Relaxed surfaces of AuN5O14 (P21/c)

Miller indices refer to the conventional cell with roughly a = 7.4 Å, b = 7.8 Å, c = 9.0 Å, beta = 118.7°. A slab's termination, or an adsorbate's site, needn't be the most stable one. Unless it was free, the lattice is the bulk crystal's, which may come from another functional.

A (010) slab (4 Au, 20 N and 56 O atoms), relaxed in r2SCAN+rVV10:
80
Lattice="7.5758 0 0 -3.1929 8.0405 0 0 0 31.4205" pbc="T T F"
O -1.269 5.842 6.982
O -1.655 7.966 7.278
N -1.688 6.799 7.584
O 1.162 5.964 8.62
O -2.288 6.464 8.787
O 2.659 7.49 8.834
O -0.724 3.979 8.911
O 1.509 2.365 9.244
N 2.178 6.278 9.196
N -1.485 4.106 9.721
Au 4.39 8.011 9.685
O 2.779 5.637 10.041
N 2.175 1.759 10.056
O 1.756 0.545 10.475
O 5.292 4.218 10.497
O 6.661 1.533 10.591
O 3.224 2.116 10.563
O -0.011 6.066 11.189
N 5.904 1.183 11.644
O 0.401 3.967 11.556
N 0.502 5.157 11.805
O 2.52 8.037 11.856
O 5.463 2.106 12.298
O -2.434 6.368 12.459
O 3.885 4.661 12.826
O 3.045 0.177 12.886
O 1.237 5.535 12.867
N 4.255 5.919 13.156
O 0.722 1.59 13.359
N 3.824 0.044 13.677
Au 2.228 4.023 13.742
O 3.706 6.466 14.093
N 0.163 2.147 14.282
O 1.405 7.95 14.473
O 3.208 2.502 14.621
O 0.558 3.389 14.636
O 6.818 1.719 14.952
O -1.005 5.971 15.07
O 1.927 0.037 15.528
N 3.944 2.868 15.688
N -1.441 6.889 15.732
O 4.119 4.057 15.892
O 4.379 1.951 16.351
O 1.434 5.74 16.469
O -2.177 6.523 16.8
O 2.75 7.409 16.785
O -0.787 3.93 16.948
N 2.354 6.167 17.138
O 1.515 2.445 17.328
Au 0.037 0.003 17.679
N -1.56 4.064 17.744
O 2.913 5.61 18.061
N 2.063 1.899 18.264
O 5.236 4.197 18.534
O 1.694 0.641 18.595
O 6.621 1.515 18.554
O 2.95 2.348 18.961
O 0.079 6.126 19.123
N 5.887 1.137 19.615
O 0.328 4.016 19.564
N 0.52 5.203 19.777
O 2.592 7.987 19.864
O 5.373 2.046 20.232
O 1.276 5.553 20.829
O 3.101 0.198 20.923
O 3.947 4.565 20.945
O -2.161 6.136 20.857
O 0.587 1.617 21.379
N 4.367 5.779 21.365
N 3.9 0.086 21.699
Au 2.198 3.991 21.735
N -0.014 2.258 22.225
O 3.701 6.385 22.176
O 1.468 7.999 22.51
O 3.096 2.443 22.634
O 0.468 3.47 22.587
O 6.546 1.943 22.8
N 3.697 2.779 23.837
O 3.729 3.945 24.142
O 4.115 1.821 24.438

A (001) slab (4 Au, 20 N and 56 O atoms), relaxed in r2SCAN+rVV10:
80
Lattice="7.5758 0 0 0 7.9827 0 0 0 31.1586" pbc="T T F"
O 4.753 7.659 7.182
O 6.564 0.817 7.59
O 1.108 2.801 7.6
N 5.458 0.396 7.846
O 2.395 1.139 8.082
N 1.516 2.067 8.473
O 4.993 0.83 9.062
O 6.181 3.182 9.429
N 6.982 3.953 9.545
O 5.038 5.8 9.472
Au 3.227 0.073 9.565
O 1.192 2.113 9.656
O 0.163 4.77 9.652
O 1.487 7.183 10.066
N 4.858 5.978 10.667
O 2.417 4.36 11.116
O 4.113 7.02 11.06
O 3.864 2.737 11.175
N 1.062 7.443 11.316
O 6.328 1.43 11.565
O 5.302 5.292 11.567
N 2.984 3.427 11.652
O 0.113 6.765 11.67
O 1.623 0.321 11.964
O 7.56 3.125 12.086
N 6.813 2.073 12.471
O 2.649 3.095 12.913
O 3.985 0.769 13.411
O 2.879 6.138 13.54
N 4.773 7.966 13.518
Au 0.994 3.994 13.591
O 5.563 7.183 13.632
O 6.675 1.861 13.663
O 6.913 4.898 14.239
N 2.722 5.929 14.731
O 1.994 4.86 15.104
O 0.312 7.616 15.118
O 1.779 1.238 15.245
O 4.215 2.597 15.515
N 6.521 4.551 15.485
O 3.172 6.589 15.644
N 0.866 0.559 15.674
O 5.609 5.229 15.914
O 7.075 3.625 16.041
O 5.394 0.869 16.054
N 4.665 1.938 16.427
O 0.474 0.907 16.919
O 1.825 3.192 17.527
O 0.712 5.852 17.495
Au 6.393 0.003 17.568
O 4.508 2.146 17.618
N 2.614 3.975 17.64
O 3.403 4.76 17.747
O 4.738 7.086 18.246
N 0.574 6.065 18.687
O 7.403 7.117 19.073
O 5.764 4.312 19.194
O 7.274 2.774 19.489
N 4.404 7.418 19.506
O 2.086 1.3 19.592
O 1.059 5.421 19.593
N 6.325 3.452 19.843
O 4.97 0.369 20.043
O 3.523 6.728 19.984
O 3.274 3.029 20.099
N 2.529 1.986 20.491
O 5.9 3.191 21.093
O 7.224 0.779 21.507
O 6.196 6.104 21.503
Au 4.16 4.064 21.594
N 0.405 7.944 21.613
O 2.35 1.808 21.687
O 1.206 7.173 21.729
O 2.394 4.821 22.097
N 5.871 6.058 22.686
O 4.992 5.131 23.077
N 1.929 4.387 23.313
O 0.823 4.808 23.568
O 6.279 6.793 23.558
O 2.634 3.667 23.977

A (10-1) slab (4 Au, 20 N and 56 O atoms), relaxed in r2SCAN+rVV10:
80
Lattice="7.9827 0 0 0 8.6513 0 0 0 32.0048" pbc="T T F"
O 6.886 3.77 6.962
N 7.387 3.788 8.052
O 0.194 4.602 8.506
O 7.005 2.752 8.86
O 2.324 2.294 9.374
O 2.536 0.131 9.515
N 1.962 1.185 9.674
O 0.766 6.772 10.003
O 0.732 1.048 10.286
O 5.381 0.956 10.704
Au 7.848 2.813 10.662
N 0.022 7.147 10.751
O 6.928 4.597 10.988
O 7.218 7.504 11.461
N 4.659 0.889 11.674
N 5.941 4.55 11.895
O 5.22 5.527 11.932
O 3.758 1.643 11.983
O 0.817 2.867 12.436
O 1.866 7.934 12.454
O 4.913 8.475 12.475
O 5.847 3.559 12.603
O 1.555 5.801 12.707
O 7.575 1.128 13.032
N 2.122 6.851 12.953
N 0.516 1.876 13.29
O 3.209 3.778 13.596
O 3.109 6.767 13.853
O 6.824 6.509 14.08
Au 3.995 8.53 14.245
O 1.222 1.841 14.283
N 3.993 4.178 14.286
O 4.894 1.639 14.609
O 4.757 4.584 14.993
N 7.456 6.505 15.12
N 5.943 1.55 15.445
O 0.375 7.257 15.432
O 6.612 2.556 15.542
O 6.13 0.496 16.032
O 2.138 4.964 15.972
O 7.08 5.536 15.978
O 3.089 8.575 16.027
O 2.62 2.904 16.462
N 1.952 3.911 16.56
O 4.366 6.855 16.572
N 3.464 7.606 16.885
O 0.766 0.877 17.012
O 0.903 3.821 17.396
N 0.001 1.282 17.719
O 5.214 3.619 17.722
Au 0.004 5.581 17.76
O 2.833 7.602 17.925
O 7.1 7.344 18.152
O 7.2 1.682 18.409
N 4.507 3.584 18.714
O 3.583 4.332 18.973
N 6.113 7.26 19.052
O 5.547 8.311 19.298
O 1.855 1.901 19.402
O 0.921 5.637 19.53
O 4.808 2.594 19.569
O 5.858 6.178 19.551
O 7.749 3.818 20.022
N 1.95 0.91 20.11
O 1.229 8.584 20.073
N 0.668 4.572 20.331
O 3.226 6.608 20.544
O 2.937 0.863 21.017
Au 3.857 2.647 21.343
O 1.39 4.504 21.301
N 4.013 6.965 21.254
O 4.723 4.412 21.719
O 4.758 7.34 22.002
N 5.953 4.275 22.331
O 6.527 5.329 22.49
O 6.315 3.166 22.631
O 3.014 2.709 23.145
O 4.185 0.859 23.499
N 3.396 1.672 23.953
O 2.895 1.69 25.042

A (11-1) slab (4 Au, 20 N and 56 O atoms), relaxed in r2SCAN+rVV10 with the first 28 atoms held:
80
Lattice="8.6513 0 0 2.796 10.6442 0 0 0 26.5662" pbc="T T F"
O 8.556 5.846 11.388
O 2.88 6.53 11.436
O 1.639 3.549 11.489
O 4.589 3.863 11.681
O 1.085 0.46 12.132
N 7.539 6.14 12.225
O 6.632 1.874 12.39
O 7.479 7.317 12.527
O 6.809 5.247 12.604
O 5.629 9.823 12.575
N 1.569 3.309 12.812
N 4.611 10.617 12.971
O 10.654 9.078 13.17
O 2.58 2.858 13.307
O 8.604 9.786 13.26
O 9.181 3.566 13.396
N 6.573 2.027 13.595
N 9.615 9.335 13.755
O 5.555 2.82 13.992
O 3.705 5.327 14.039
O 4.375 7.397 13.963
O 1.756 0.125 14.176
N 3.645 6.503 14.341
O 7.303 1.54 14.435
O 6.595 8.781 14.885
O 8.304 6.113 15.13
O 9.545 9.094 15.077
O 2.628 6.797 15.178
O 6.519 7.698 7.152
O 5.774 4.884 7.945
O 7.934 4.601 7.955
N 6.521 7.963 8.321
N 6.84 4.638 8.459
O 5.51 8.794 8.709
O 1.64 2.612 8.829
O 0.907 0.566 8.949
N 0.859 1.758 9.186
O 7.303 7.576 9.18
O 3.785 4.159 9.616
O 5.48 1.478 9.776
O 6.738 4.369 9.81
O 8.434 2.123 9.925
N 4.499 0.928 10.229
O 7.353 10.223 10.241
N 4.189 4.007 10.648
Au 5.586 9.324 10.628
O 3.501 1.47 10.668
Au 8.501 3.981 10.653
O 9.499 8.336 10.673
O 4.95 6.547 10.783
N 9.883 9.387 10.754
O 10.254 10.442 10.759
O 3.812 8.426 10.972
N 3.898 7.089 11.071
N 7.286 5.554 15.495
O 7.372 4.217 15.595
O 0.93 2.202 15.807
N 1.301 3.257 15.812
O 6.234 6.097 15.783
O 4.887 0.53 15.898
Au 5.598 3.319 15.938
O 1.685 4.307 15.893
N 6.995 8.636 15.918
Au 2.683 8.663 15.913
N 3.889 1.072 16.338
O 3.831 2.421 16.325
O 11.401 10.521 16.642
O 2.908 0.521 16.791
O 4.446 8.274 16.756
O 7.399 8.485 16.95
N 7.529 0.242 17.381
O 3.881 5.067 17.386
O 7.481 1.433 17.617
O 9.544 10.031 17.738
O 5.674 3.85 17.858
N 4.344 8.006 18.108
N 4.663 4.681 18.245
O 5.41 7.76 18.621
O 3.25 8.043 18.611
O 4.665 4.946 19.414

A (102) slab (8 Au, 40 N and 112 O atoms), relaxed in r2SCAN+rVV10:
160
Lattice="7.9827 0 0 0 21.1247 0 0 0 28.3246" pbc="T T F"
O 2.417 8.624 6.995
O 1.759 18.802 7.008
N 1.834 8.427 8.041
O 2.87 11.416 7.98
O 0.951 7.452 8.058
N 2.229 18.673 8.106
O 7.613 4.874 8.151
O 3.241 17.731 8.152
N 3.607 10.678 8.401
O 4.686 15.157 8.38
O 4.526 10.118 8.732
N 0.359 4.464 9.023
O 2.019 9.082 9.079
O 1.93 19.235 9.136
O 0.777 3.345 9.197
N 3.933 14.764 9.24
O 3.615 13.598 9.455
O 7.019 8.928 9.638
Au 7.956 7.149 9.807
O 4.908 19.339 9.804
Au 4.069 17.528 9.937
O 2.621 1.284 9.952
O 0.809 5.355 9.97
O 1.263 12.079 10.055
O 3.352 15.644 10.075
O 5.777 5.332 10.427
N 7.267 9.801 10.636
O 6.547 10.784 10.63
O 6.272 15.894 10.693
O 5.245 0.083 10.819
N 4.577 20.197 10.793
O 0.938 0.345 10.92
O 3.162 4.136 10.851
O 4.276 8.451 10.869
O 2.98 11.072 10.9
N 1.958 1.199 10.96
N 1.961 11.934 11.04
O 0.849 14.93 11.01
O 7.685 18.83 11.076
N 3.899 3.411 11.284
O 0.179 9.557 11.42
N 0.017 14.279 11.379
N 5.939 5.967 11.455
O 6.979 6.83 11.529
O 2.666 7.128 11.494
O 3.661 19.901 11.541
N 3.355 8.122 11.596
O 4.733 2.772 11.673
N 6.031 16.514 11.73
O 7.223 13.562 11.75
O 4.964 17.294 11.761
O 1.321 17.569 11.806
N 0.62 18.568 11.818
O 2.148 1.838 11.997
O 1.821 12.497 12.107
O 5.261 5.913 12.457
O 7.116 1.865 12.557
O 3.041 8.906 12.644
Au 3.942 10.692 12.637
O 4.84 12.477 12.611
Au 0.037 0.083 12.688
O 6.697 16.459 12.746
O 1.46 4.914 12.849
O 0.937 19.431 12.81
O 2.616 15.454 13.031
O 6.066 8.85 13.277
O 5.888 19.44 13.421
N 7.427 2.736 13.538
O 6.756 3.752 13.521
O 0.763 7.817 13.653
N 4.533 13.281 13.656
O 5.222 14.279 13.724
O 3.126 3.964 13.847
O 3.232 18.483 13.827
N 2.102 4.828 13.879
O 7.619 11.938 13.927
O 0.882 14.55 13.946
O 4.325 1.313 14.008
N 1.925 15.407 14.025
N 0.011 7.108 14.081
N 4.002 17.789 14.244
O 0.334 2.46 14.317
N 5.916 9.49 14.299
O 4.873 10.347 14.379
O 3.627 12.96 14.398
N 6.093 20.069 14.445
O 7.223 6.414 14.498
O 7.117 20.933 14.478
O 1.23 10.618 14.601
N 0.541 11.617 14.669
O 4.754 17.08 14.671
O 2.764 0.02 14.803
N 3.436 1.036 14.787
O 1.897 5.457 14.904
O 2.074 16.047 15.048
O 6.607 9.443 15.293
O 4.929 5.466 15.514
O 5.452 19.983 15.475
Au 4.028 3.69 15.636
O 2.705 8.438 15.579
O 0.849 12.42 15.713
Au 7.933 14.205 15.687
O 7.032 15.991 15.681
O 3.125 1.908 15.767
O 1.27 18.984 15.868
O 5.813 12.4 16.217
O 6.139 1.934 16.327
N 4.611 6.329 16.507
O 5.312 7.328 16.518
O 0.972 7.603 16.564
N 2.04 8.383 16.595
O 3.232 11.335 16.574
O 0.742 1 16.651
N 7.347 16.775 16.729
O 7.652 4.996 16.783
O 6.657 17.769 16.831
O 2.988 18.067 16.795
N 4.008 10.618 16.946
O 4.171 15.34 16.905
N 1.948 18.93 16.87
N 7.891 0.361 17.041
O 3.694 6.067 17.249
O 4.841 9.967 17.314
N 5.953 12.963 17.285
N 5.95 2.573 17.365
O 4.929 3.427 17.405
O 6.971 13.825 17.424
O 1.253 3.69 17.505
N 0.585 4.7 17.531
O 0.285 16.447 17.456
O 7.153 20.762 17.473
O 2.281 9.003 17.631
O 2.555 14.113 17.694
N 3.276 15.096 17.689
O 1.786 19.565 17.897
O 7.344 9.253 18.249
O 5.254 12.819 18.27
O 6.612 2.488 18.372
Au 0.077 7.369 18.388
O 4.8 19.542 18.355
O 0.917 5.558 18.52
Au 3.965 17.748 18.518
O 3.028 15.969 18.687
O 7.606 11.299 18.869
O 4.769 0.428 19.128
N 7.924 10.133 19.085
O 5.922 5.662 19.189
O 6.01 15.815 19.245
N 4.35 20.433 19.302
O 0.535 14.779 19.593
O 0.694 9.74 19.944
N 7.598 14.219 19.923
N 6.22 6.225 20.218
O 7.232 7.166 20.172
O 3.622 20.023 20.174
O 6.861 13.481 20.345
N 5.826 16.47 20.284
O 4.943 17.446 20.267
O 5.75 6.095 21.317
O 6.408 16.273 21.33

A (111) slab (6 Au, 30 N and 84 O atoms), relaxed in r2SCAN+rVV10 with the first 64 atoms held:
120
Lattice="11.0053 0 0 -2.7731 11.8277 0 0 0 29.2886" pbc="T T F"
N -1.757 11.767 11.53
O 2.139 0.369 11.713
O 8.307 2.001 11.695
O 3.33 3.027 11.746
N 6.212 4.616 11.686
O -0.033 0.493 11.788
N 1.976 6.769 12.044
O 7.492 4.735 12.084
O -0.902 6.047 12.122
O 5.425 5.338 12.261
O 2.227 5.585 12.634
O 1.961 7.772 12.737
O 7.666 7.56 12.816
O 7.4 9.748 12.919
O 4.201 9.994 13.291
O -0.476 9.286 13.431
N 7.651 8.563 13.509
O 2.135 10.598 13.469
O 9.069 0.477 13.807
O 1.428 3.012 13.765
O 10.261 3.136 13.84
O 4.093 1.504 13.858
N 3.415 10.716 13.867
N 0.378 3.566 14.023
O 4.735 3.511 14.282
O 8.82 5.6 14.541
O -2.042 11.606 14.548
O 7.587 2.689 14.581
O 0.404 4.79 14.591
Au 2.206 5.651 14.644
N 7.708 5.651 14.644
N -0.191 8.91 14.55
Au 0.819 11.565 14.644
N 6.322 11.565 14.644
N 4.602 2.392 14.738
O 6.596 5.703 14.748
O 4.007 6.513 14.697
O 7.83 8.614 14.707
O 3.681 11.524 14.741
O -0.323 7.791 15.007
N 4.034 7.737 15.266
N 0.996 0.586 15.421
O 5.156 8.167 15.448
O 0.319 9.798 15.43
O 2.984 8.291 15.523
O 6.347 10.825 15.482
O 2.277 0.705 15.82
N 7.766 2.739 15.78
O 4.888 2.016 15.857
O 0.21 1.308 15.997
O 8.017 1.555 16.369
O 7.751 3.742 16.472
O 2.451 3.53 16.552
O 2.185 5.718 16.655
O -1.014 5.964 17.027
N 2.436 4.533 17.244
O 5.314 5.256 17.167
O 7.925 6.568 17.204
O 1.081 8.275 17.542
O 4.445 10.81 17.501
N 9.205 6.686 17.603
O 7.11 9.302 17.594
O 2.273 10.933 17.576
N 3.395 11.363 17.758
O 7.415 10.762 7.104
N 7.329 10.807 8.302
O 7.509 9.586 8.912
O 7.107 11.767 9.012
O 1.244 2.385 9.436
O 7.483 1.563 9.689
O 10.161 2.824 9.748
N 0.425 2.993 10.097
O 3.252 4.52 10.082
O 9.318 5.54 10.121
O 6.609 7.013 10.061
O 4.442 7.143 10.218
N 5.576 7.58 10.333
O -1.052 7.551 10.556
N 7.668 1.188 10.82
O 5.94 3.805 10.812
O 1.793 6.727 10.847
O 5.615 8.833 10.833
O 2.967 9.561 10.833
N 3.254 3.776 10.918
Au 8.837 3.769 10.924
Au 7.425 9.676 10.891
O 0.69 3.742 11.036
N -1.186 6.43 10.999
N 1.856 9.557 10.989
O -1.778 10.547 10.958
O 0.739 9.627 11.059
O 7.333 0.12 11.314
O 8.084 11.182 17.975
O 3.673 1.675 18.229
O 6.189 0.756 18.331
N 2.556 1.746 18.3
N 5.598 4.872 18.289
O 3.721 7.561 18.253
Au 7.992 1.626 18.398
O 2.619 4.576 18.442
N 1.157 7.526 18.37
Au 6.58 7.534 18.364
O 1.444 1.741 18.456
O 9.801 2.469 18.455
O -1.529 7.497 18.476
N 7.749 10.115 18.468
O 5.463 3.752 18.733
N 9.841 3.723 18.956
O -0.03 4.159 19.071
O 8.808 4.29 19.228
O 6.099 5.762 19.168
O 1.16 6.783 19.206
N 3.987 8.309 19.191
O 5.256 8.479 19.54
O 7.933 9.739 19.6
O 3.168 8.918 19.853
O 5.537 11.363 20.276
O 7.907 1.716 20.377
N 8.088 0.495 20.986
O 8.002 0.541 22.185

A (12-1) slab (6 Au, 30 N and 84 O atoms), relaxed in r2SCAN+rVV10 with the first 66 atoms held:
120
Lattice="8.6513 0 0 -3.0593 16.1872 0 0 0 28.6541" pbc="T T F"
O 2.833 3.299 11.635
O 2.628 11.35 11.611
O -2.975 16.002 11.634
N 6.573 6.324 11.671
N -1.661 13.345 11.711
Au 2.664 13.345 11.711
N 1.815 4.179 11.751
O 5.555 7.204 11.787
O -0.348 10.687 11.789
O 2.701 15.34 11.811
O 5.808 3.487 12.295
N -1.359 10.296 12.332
O 4.683 0.914 12.408
O 7.858 2.789 12.442
O 6.253 10.92 12.463
N 1.684 15.891 12.507
O 7.303 6.137 12.624
O 4.435 13.202 12.656
O -1.267 13.561 12.735
O 1.756 4.716 12.84
O -1.289 9.051 12.839
N 6.819 3.222 12.91
O 1.661 9.303 13.107
O 0.953 15.17 13.156
N 1.266 8.314 13.447
Au 5.592 8.314 13.447
O 1.579 1.458 13.739
O 0.872 7.325 13.788
N 4.365 13.406 13.985
O 3.821 7.577 14.055
O 0.777 11.912 14.054
O 3.799 3.067 14.16
O 6.749 3.426 14.239
O 3.881 10.491 14.271
N 0.849 0.737 14.388
O 4.931 5.708 14.432
O 3.326 13.839 14.453
O -2.151 15.714 14.487
N 3.892 6.332 14.563
O 5.376 13.141 14.6
O -0.168 1.288 15.084
O 2.88 5.941 15.106
O 5.629 9.424 15.108
N 0.717 12.449 15.143
Au -0.132 3.283 15.184
N 4.194 3.283 15.184
N 4.611 10.304 15.224
O 5.508 0.625 15.261
O -0.095 5.278 15.284
O -0.3 13.329 15.259
N 4.496 0.234 15.804
O -0.047 9.612 15.767
O 3.457 0.858 15.936
O -1.172 7.04 15.881
O 2.003 8.914 15.914
N 7.539 5.829 15.979
O 1.639 3.14 16.128
O 1.448 12.263 16.096
O 4.589 3.499 16.207
O 4.552 10.841 16.313
O 1.507 15.176 16.312
N 0.964 9.348 16.382
O 6.809 5.108 16.628
O 4.457 15.428 16.579
Au -0.263 14.439 16.92
N 4.062 14.439 16.92
O 0.685 15.756 7.162
O 5.479 4.474 8.136
N 3.74 0.176 8.196
O 2.739 1.101 8.3
O 3.331 4.578 8.49
N 4.432 4.099 8.604
O -0.068 13.342 8.858
O 2.093 13.082 8.95
O 4.507 0.057 9.142
O 4.56 2.951 9.369
N 0.999 13.271 9.42
O 7.442 3.336 9.678
Au 2.802 2.198 9.962
N 7.051 2.355 10.05
O 6.655 1.352 10.353
O 4.447 11.498 10.367
O 1.015 1.451 10.563
O 6.616 5.773 10.596
O -2.053 13.146 10.683
O 1.08 4.358 10.803
O 0.901 13.433 10.788
N 3.692 10.786 10.992
O -0.911 15.798 10.994
N 1.098 0.223 11.095
O 3.759 9.581 11.136
O 4.352 7.551 17.273
O 3.684 13.453 17.29
N 1.54 3.202 17.502
O 6.54 9.179 17.643
O -2.034 13.708 17.575
O 0.889 9.534 17.712
O 1.027 0.309 17.791
O -1.006 11.764 17.753
O 3.507 5.631 17.851
N 3.553 6.835 17.855
O 0.467 3.48 17.98
N -1.989 12.438 18.013
O 2.581 2.958 18.061
O 2.581 7.424 18.598
N -1.695 9.466 18.642
O 5.687 12.072 18.636
O -0.196 15.542 18.58
N 1.8 0.193 18.733
Au 2.674 9.417 18.655
O 2.737 11.417 18.719
O 1.609 13.203 19.143
N 1.659 11.997 19.293
O 4.437 9.328 19.602
O -1.292 9.678 19.665
O 1.749 0.738 19.8
O 0.87 11.3 19.895
N 4.351 9.695 20.932
O 3.26 9.944 21.381
O 5.421 9.711 21.493

A (101) slab (6 Au, 30 N and 84 O atoms), relaxed in r2SCAN+rVV10 with the first 76 atoms held:
120
Lattice="7.9827 0 0 0 14.4105 0 0 0 30.6167" pbc="T T F"
O 2.613 10.603 11.337
O 3.207 13.696 11.606
N 3.428 3.143 11.733
O 4.888 7.635 11.723
O 7.09 1.879 11.827
N 6.035 1.051 11.935
O 2.745 2.148 11.888
Au 3.991 5.898 12.138
N 3.991 13.104 12.138
N 1.948 10.746 12.341
O 5.237 9.649 12.388
O 0.892 9.918 12.449
N 4.555 8.654 12.543
O 3.095 4.162 12.553
O 4.775 12.511 12.671
O 5.369 1.194 12.939
O 7.626 7.35 13.068
O 6.133 4.298 13.163
O 2.141 11.561 13.227
O 3.635 8.509 13.322
O 1.378 0.254 13.451
O 0.784 3.348 13.719
N 0.564 7.204 13.847
O 7.086 11.696 13.837
O 4.884 5.941 13.941
N 5.939 5.112 14.049
O 1.246 6.21 14.002
N 0 2.755 14.252
Au 0 9.96 14.252
N 2.043 0.398 14.454
O 6.737 13.71 14.501
O 3.099 13.98 14.562
O 0.897 8.224 14.666
N 7.419 12.716 14.656
O 7.199 2.162 14.784
O 6.605 5.256 15.053
O 4.348 11.411 15.181
O 1.85 1.212 15.341
O 5.841 8.359 15.276
O 0.357 12.571 15.435
O 2.613 4.316 15.564
O 3.207 7.41 15.833
O 4.888 1.348 15.95
N 3.428 11.266 15.96
O 7.09 10.003 16.054
O 2.745 10.272 16.115
N 6.035 9.174 16.162
N 3.991 6.817 16.365
Au 3.991 14.022 16.365
O 5.237 3.362 16.615
N 1.948 4.459 16.568
O 0.892 3.631 16.676
N 4.555 2.367 16.77
O 3.095 12.286 16.78
O 4.775 6.224 16.898
O 5.369 9.317 17.166
O 7.626 1.063 17.295
O 6.133 12.421 17.39
O 3.635 2.222 17.549
O 2.141 5.274 17.454
O 1.378 8.378 17.678
O 0.784 11.471 17.946
N 0.564 0.917 18.074
O 7.086 5.409 18.064
O 4.884 14.064 18.168
O 1.246 14.334 18.229
N 5.939 13.236 18.276
Au 0 3.673 18.479
N 0 10.879 18.479
O 6.737 7.423 18.728
N 2.043 8.521 18.681
O 3.099 7.693 18.789
O 0.897 1.937 18.893
N 7.419 6.429 18.884
O 7.199 10.286 19.011
O 6.605 13.379 19.28
O 2.374 2.619 6.952
N 1.88 2.659 8.046
O 0.908 1.705 8.243
O 7.497 13.568 8.929
O 2.134 3.41 8.967
O 1.572 6.622 9.052
O 0.917 9.447 9.494
O 7.146 3.545 9.555
N 0.262 13.369 9.855
Au 0.036 1.799 10.02
N 2.135 6.676 10.119
N 0.252 8.765 10.105
O 6.816 5.581 10.169
O 3.139 5.853 10.313
O 0.617 12.285 10.298
N 7.471 4.573 10.355
O 0.802 0.008 10.514
O 7.326 8.285 10.569
O 4.347 3.289 10.96
O 1.837 7.471 11.036
O 5.832 0.226 11.053
O 0.388 4.432 11.166
O 4.38 5.14 19.451
O 5.829 2.1 19.581
O 1.841 9.346 19.564
O 0.355 6.282 19.657
O 3.335 1.287 20.048
O 4.794 9.563 20.103
O 7.131 3.718 20.303
N 3.479 4.999 20.262
O 4.609 11.697 20.319
O 2.824 3.991 20.448
N 4.244 0.806 20.512
N 6.126 2.896 20.498
Au 4.027 7.773 20.597
N 4.254 10.613 20.762
O 4.908 0.124 21.123
O 3.154 6.027 21.062
O 5.563 2.95 21.564
O 6.125 6.162 21.65
O 3.505 10.414 21.688
O 4.899 7.867 22.374
N 5.871 6.912 22.57
O 6.365 6.953 23.665

A (110) slab (6 Au, 30 N and 84 O atoms), relaxed in r2SCAN+rVV10 with the first 77 atoms held:
120
Lattice="9.1575 0 0 -3.6259 10.3908 0 0 0 32.8399" pbc="T T F"
O -1.324 4.013 11.298
N 8.297 0.255 11.622
Au 6.484 5.45 11.622
O 4.951 9.565 11.551
O 8.017 1.335 11.694
O 5.136 6.888 11.947
O 3.622 5.275 11.97
N 3.853 6.468 11.963
O 3.042 7.374 11.984
O 5.348 2.375 12.22
O 3.254 2.324 12.705
O 2.083 9.871 12.845
N 4.537 2.232 13.115
O 0.373 7.704 13.102
O -1.803 5.776 13.407
O 1.036 0.687 13.535
O -2.495 8.922 13.636
N -1.905 9.961 13.844
N 2.674 9.887 13.905
O -0.957 2.757 14.068
O 0.958 5.084 14.073
O 3.806 10.298 14.096
Au 1.906 2.384 14.178
N 0.093 7.579 14.178
O 4.768 2.01 14.287
O 5.537 4.86 14.259
O -0.773 10.075 14.282
N 2.09 5.197 14.511
N 6.669 5.271 14.45
O 2.681 6.236 14.719
O 2.775 4.08 14.82
O 1.989 9.383 14.948
N -0.726 2.535 15.24
O -0.187 7.454 15.253
O 7.26 5.287 15.51
O 0.557 2.443 15.65
O 7.621 2.393 16.135
O 6.301 7.785 16.371
O 4.207 8.271 16.408
N 5.49 8.691 16.392
O -3.437 9.883 16.385
O 4.951 3.433 16.661
N 4.671 4.513 16.733
Au 2.858 9.708 16.733
O 4.391 5.593 16.804
N 3.853 0.335 17.073
O 5.136 0.755 17.057
O 3.042 1.241 17.094
O -0.004 9.533 17.08
O 1.722 6.633 17.33
O -0.372 6.582 17.815
O 2.083 3.738 17.956
O 0.373 1.571 18.213
N 0.911 6.491 18.225
O 3.728 10.034 18.517
O 6.567 4.945 18.645
O 6.662 2.789 18.746
N 2.674 3.755 19.015
N 7.253 3.828 18.954
O 3.806 4.166 19.206
O 4.575 7.015 19.178
O -2.667 9.342 19.183
N 0.093 1.447 19.288
Au -1.72 6.642 19.288
O -0.773 3.942 19.392
O 1.142 6.269 19.397
O 1.911 9.118 19.369
N -1.536 9.456 19.622
N 3.043 9.529 19.56
O 2.681 0.104 19.829
O -0.85 8.339 19.93
O 1.989 3.25 20.058
N 4.806 6.793 20.35
O -0.187 1.322 20.363
O 3.634 9.546 20.62
O 6.089 6.702 20.76
O 3.995 6.651 21.245
O 5.279 8.299 7.096
O 3.195 8.451 7.626
O 5.884 5.427 7.718
O 3.951 3.616 7.993
N 4.498 8.324 8.008
O 1.191 4.771 8.442
O 0.998 6.913 8.577
N 6.362 5.664 8.802
N 1.728 5.817 8.75
O 4.602 0.983 8.995
O -0.909 9.172 8.96
N 3.689 3.519 9.077
O -1.818 6.313 9.072
Au 1.896 8.617 9.132
O 2.869 5.922 9.195
O 4.738 8.242 9.204
N 5.761 1.08 9.373
O 6.382 2.111 9.523
O 2.815 10.347 9.658
O 5.658 5.091 9.843
O 3.426 3.336 10.149
N -0.699 9.143 10.147
O 0.544 8.839 10.596
O -1.492 9.365 11.049
O 0.761 3.488 11.255
N -0.037 4.41 11.283
O 0.217 5.596 11.284
O 6.241 1.589 21.309
N 5.456 2.515 21.425
O 5.708 3.697 21.42
O 4.172 2.107 21.565
O 1.487 7.628 21.651
N 1.188 8.705 21.715
Au 2.847 3.576 21.87
O 0.861 9.767 21.89
O -0.042 3.536 22.126
N 0.244 4.713 22.115
O -0.519 5.661 22.071
O 1.55 5.066 22.175
O 3.594 3.89 23.682
O 2.632 1.937 24.124
N 3.303 2.861 24.546
O 3.765 3.008 25.645
